Relaxed crystal structures

CaN4 (Cmmm), relaxed in r2SCAN:
{"group": "Cmmm", "cell": {"a": 4.887, "b": 5.889, "c": 6.108}, "sites": [["Ca", "2a", 0, 0, 0], ["N", "4i", 0, 0.3979, 0], ["N", "4k", 0, 0, 0.4086]]}

Ca3N22 (Cmmm), relaxed in r2SCAN:
{"group": "Cmmm", "cell": {"a": 6.707, "b": 9.916, "c": 16.023}, "sites": [["Ca", "2a", 0, 0, 0], ["Ca", "4l", 0, 0.5, 0.3131], ["N", "4l", 0, 0.5, 0.4649], ["N", "8p", 0.2067, 0.2017, 0], ["N", "16r", 0.2891, 0.1998, 0.3252], ["N", "8o", 0.2066, 0, 0.128], ["N", "8o", 0.2919, 0, 0.1882]]}

CaN7 (C2/m), relaxed in r2SCAN:
{"group": "C2/m", "cell": {"a": 8.185, "b": 8.619, "c": 10.1, "beta": 101.17}, "sites": [["Ca", "4i", 0.1997, 0, 0.2815], ["N", "4i", 0.0431, 0, 0.0506], ["N", "4i", 0.4356, 0, 0.4679], ["N", "4i", 0.0456, 0, 0.465], ["N", "8j", 0.3998, 0.1993, 0.25], ["N", "8j", 0.0064, 0.2167, 0.2583]]}

CaN9 (P-1), relaxed in r2SCAN:
{"group": "P-1", "cell": {"a": 6.053, "b": 6.027, "c": 10.925, "alpha": 88.17, "beta": 97.54, "gamma": 114.81}, "sites": [["Ca", "2i", 0.18, 0.247, 0.2634], ["N", "2i", 0.021, 0.0414, 0.0474], ["N", "2i", 0.445, 0.4594, 0.4545], ["N", "2i", 0.0228, 0.0416, 0.4541], ["N", "2i", 0.5872, 0.2486, 0.2581], ["N", "2i", 0.7604, 0.2232, 0.2581], ["N", "2i", 0.1744, 0.6515, 0.2827], ["N", "2i", 0.1595, 0.8308, 0.2735], ["N", "2i", 0.3358, 0.5416, 0.0881], ["N", "2i", 0.3757, 0.6848, 0.0177]]}

Ca3N26 (P-1), relaxed in r2SCAN:
{"group": "P-1", "cell": {"a": 6.066, "b": 6.038, "c": 16.049, "alpha": 83.3, "beta": 87.93, "gamma": 114.27}, "sites": [["Ca", "1h", 0.5, 0.5, 0.5], ["Ca", "2i", 0.0633, 0.1575, 0.1795], ["N", "2i", 0.0002, 0.0263, 0.0322], ["N", "2i", 0.245, 0.2979, 0.3091], ["N", "2i", 0.3176, 0.3466, 0.3709], ["N", "2i", 0.8203, 0.889, 0.3083], ["N", "2i", 0.7326, 0.773, 0.3703], ["N", "2i", 0.4732, 0.1613, 0.1752], ["N", "2i", 0.6473, 0.1379, 0.1752], ["N", "2i", 0.0491, 0.5554, 0.1933], ["N", "2i", 0.0398, 0.7385, 0.187], ["N", "2i", 0.2976, 0.5118, 0.0609], ["N", "2i", 0.371, 0.6808, 0.0142], ["N", "2i", 0.9122, 0.5096, 0.4988], ["N", "2i", 0.5074, 0.9103, 0.5012]]}

CaN9 (I422), relaxed in r2SCAN:
{"group": "I422", "cell": {"a": 21.6, "c": 6.637}, "sites": [["Ca", "8g", 0.3312, 0.3312, 0], ["Ca", "8h", 0.3324, 0, 0], ["N", "16k", 0.1105, 0.089, 0.2883], ["N", "16k", 0.0918, 0.049, 0.2044], ["N", "16k", 0.238, 0.1012, 0.3011], ["N", "16k", 0.0992, 0.2308, 0.2828], ["N", "16k", 0.2335, 0.2346, 0.292], ["N", "16k", 0.2685, 0.068, 0.217], ["N", "16k", 0.2633, 0.933, 0.2027], ["N", "16k", 0.4017, 0.0662, 0.2092], ["N", "16k", 0.3992, 0.9312, 0.2089]]}

CaN7 (R-3m), relaxed in r2SCAN:
{"group": "R-3m", "cell": {"a": 9.694, "c": 12.62}, "sites": [["Ca", "6c", 0, 0, 0.2404], ["N", "6c", 0, 0, 0.0444], ["N", "18h", 0.8654, 0.1346, 0.1799], ["N", "18h", 0.1344, 0.8656, 0.3217]]}

CaN7 (Fmmm), relaxed in r2SCAN:
{"group": "Fmmm", "cell": {"a": 8.217, "b": 8.832, "c": 18.61}, "sites": [["Ca", "8i", 0, 0, 0.1347], ["N", "8g", 0.0707, 0, 0], ["N", "16n", 0.1938, 0, 0.2326], ["N", "32p", 0.1964, 0.2109, 0.1266]]}
